Relaxed structures from a DFT study of Al on Ti's site in TiO2 (I41/amd)

They can include metastable forms, forms that only their symmetry keeps from distorting, and reference structures, such as a clean host or a free molecule. Many lattices were held, and may come from another functional. Learned potentials proposed many of the starting structures, and made any amorphous part.

A supercell with the defect (1 Al, 108 O and 53 Ti atoms, charge +1, net moment 2 μB), relaxed in HSE06:
162
Lattice="-3.7775 7.5551 9.5809 -7.5551 3.7775 -9.5809 -13.2214 -1.8888 4.7904" pbc="T T T"
O -15.108 2.823 -6.405
O -11.336 2.845 -6.404
O -7.555 2.842 -6.398
Ti -13.221 2.827 -5.993
Ti -9.459 2.819 -5.989
Ti -5.66 2.833 -5.978
O -13.25 4.724 -5.566
O -9.433 4.72 -5.557
O -16.99 2.83 -4.004
O -13.199 2.838 -4.008
O -9.469 2.839 -3.998
O -5.678 2.834 -4.001
O -9.427 6.613 -4.003
Ti -17.022 4.715 -3.598
Ti -13.268 4.725 -3.622
Ti -9.386 4.73 -3.6
O -15.106 4.734 -3.169
O -7.556 4.731 -3.162
O -11.336 4.817 -3.182
O -16.993 0.94 -1.609
O -5.669 0.942 -1.614
O -1.893 0.934 -1.619
O -13.203 0.996 -1.599
O -9.463 0.999 -1.597
O -20.777 4.72 -1.616
O -17 4.723 -1.618
O -13.208 4.66 -1.584
O -9.459 4.662 -1.584
O -5.654 4.724 -1.609
O -13.222 8.499 -1.614
O -9.447 8.498 -1.612
Ti -11.339 4.869 -1.325
Ti -11.336 0.798 -1.196
Ti -7.552 0.948 -1.194
Ti -3.78 0.947 -1.198
Ti -15.112 0.951 -1.192
Ti -18.896 4.72 -1.192
Ti -15.133 4.715 -1.186
Ti -7.528 4.711 -1.189
Ti -11.344 8.562 -1.219
O -18.874 2.834 -0.772
O -15.116 2.832 -0.785
O -7.544 2.831 -0.786
O -3.767 2.834 -0.785
O -11.333 2.88 -0.777
O -18.888 6.607 -0.774
O -15.096 6.606 -0.781
O -7.565 6.606 -0.782
O -11.332 10.396 -0.776
O -11.335 6.617 -0.734
O -15.096 0.94 0.779
O -11.332 0.933 0.756
O -7.569 0.941 0.78
O -3.783 0.946 0.774
O -18.886 4.723 0.784
O -15.124 4.722 0.776
O -7.545 4.721 0.776
O -15.094 8.495 0.783
O -11.334 8.534 0.802
O -11.331 4.675 0.952
Ti -18.834 2.838 1.202
Ti -15.021 2.83 1.194
Ti -7.64 2.83 1.197
Ti -3.811 2.838 1.197
Ti -22.653 6.614 1.216
Ti -18.881 6.61 1.201
Ti -15.111 6.605 1.196
Ti -7.548 6.599 1.195
Ti -15.111 10.393 1.191
Ti -11.326 10.448 1.228
Al -11.33 2.724 1.279
Ti -11.329 6.748 1.27
O -13.174 2.863 1.548
O -9.488 2.862 1.549
O -16.991 2.826 1.618
O -5.672 2.834 1.621
O -20.772 6.616 1.625
O -16.994 6.613 1.619
O -13.206 6.554 1.612
O -9.46 6.554 1.611
O -13.223 10.4 1.626
O -15.071 2.832 3.148
O -11.332 2.753 3.147
O -7.594 2.831 3.149
O -11.332 -0.938 3.171
O -3.787 2.82 3.182
O -18.882 6.602 3.183
O -15.1 6.619 3.174
O -7.561 6.617 3.171
O -11.332 6.695 3.2
Ti -13.236 -0.92 3.579
Ti -9.429 -0.948 3.6
Ti -16.975 2.827 3.574
Ti -13.186 2.836 3.586
Ti -9.474 2.832 3.591
Ti -5.682 2.843 3.563
Ti -1.901 2.813 3.588
Ti -20.772 6.608 3.601
Ti -17 6.603 3.599
Ti -13.234 6.598 3.613
Ti -9.431 6.605 3.613
Ti -5.662 6.615 3.59
O -13.24 0.94 4.009
O -9.432 0.934 4.014
O -16.974 4.717 4.004
O -13.187 4.724 4.006
O -9.475 4.722 4.008
O -5.682 4.716 4.003
O -20.773 8.495 4.021
O -16.995 8.501 4.016
O -13.235 8.509 4.02
O -9.429 8.504 4.018
O -13.224 -0.934 5.574
O -17 2.83 5.563
O -13.208 2.834 5.553
O -9.458 2.832 5.555
O -5.688 2.838 5.569
O -20.793 6.604 5.577
O -17.003 6.606 5.569
O -13.228 6.607 5.573
O -9.441 6.607 5.571
O -5.671 6.607 5.56
Ti -13.24 0.962 5.995
Ti -16.996 4.712 5.981
Ti -13.219 4.728 5.995
Ti -9.451 4.717 5.992
Ti -5.683 4.71 5.98
Ti -20.77 8.492 5.995
Ti -16.991 8.502 5.983
Ti -13.228 8.519 5.992
Ti -9.447 8.505 5.99
O -15.114 0.948 6.415
O -11.334 0.944 6.406
O -18.891 4.72 6.401
O -15.109 4.705 6.402
O -11.333 4.726 6.412
O -7.56 4.721 6.408
O -3.782 4.724 6.417
O -22.662 8.513 6.416
O -18.877 8.49 6.413
O -15.112 8.457 6.403
O -11.344 8.49 6.414
O -7.558 8.503 6.403
O -17 4.703 7.96
O -13.224 4.702 7.963
O -9.445 4.713 7.969
Ti -15.114 4.653 8.381
Ti -11.334 4.718 8.39
Ti -7.559 4.72 8.389
O -15.116 2.815 8.8
O -18.871 6.609 8.795
O -15.11 6.576 8.783
O -11.348 6.61 8.8
O -7.558 6.608 8.804
O -15.111 4.712 10.353
O -11.328 4.72 10.361
Ti -18.894 6.604 10.771
Ti -15.104 6.624 10.812
Ti -11.334 6.61 10.775
O -17.002 6.605 11.201
O -13.218 6.6 11.202
O -9.443 6.609 11.196
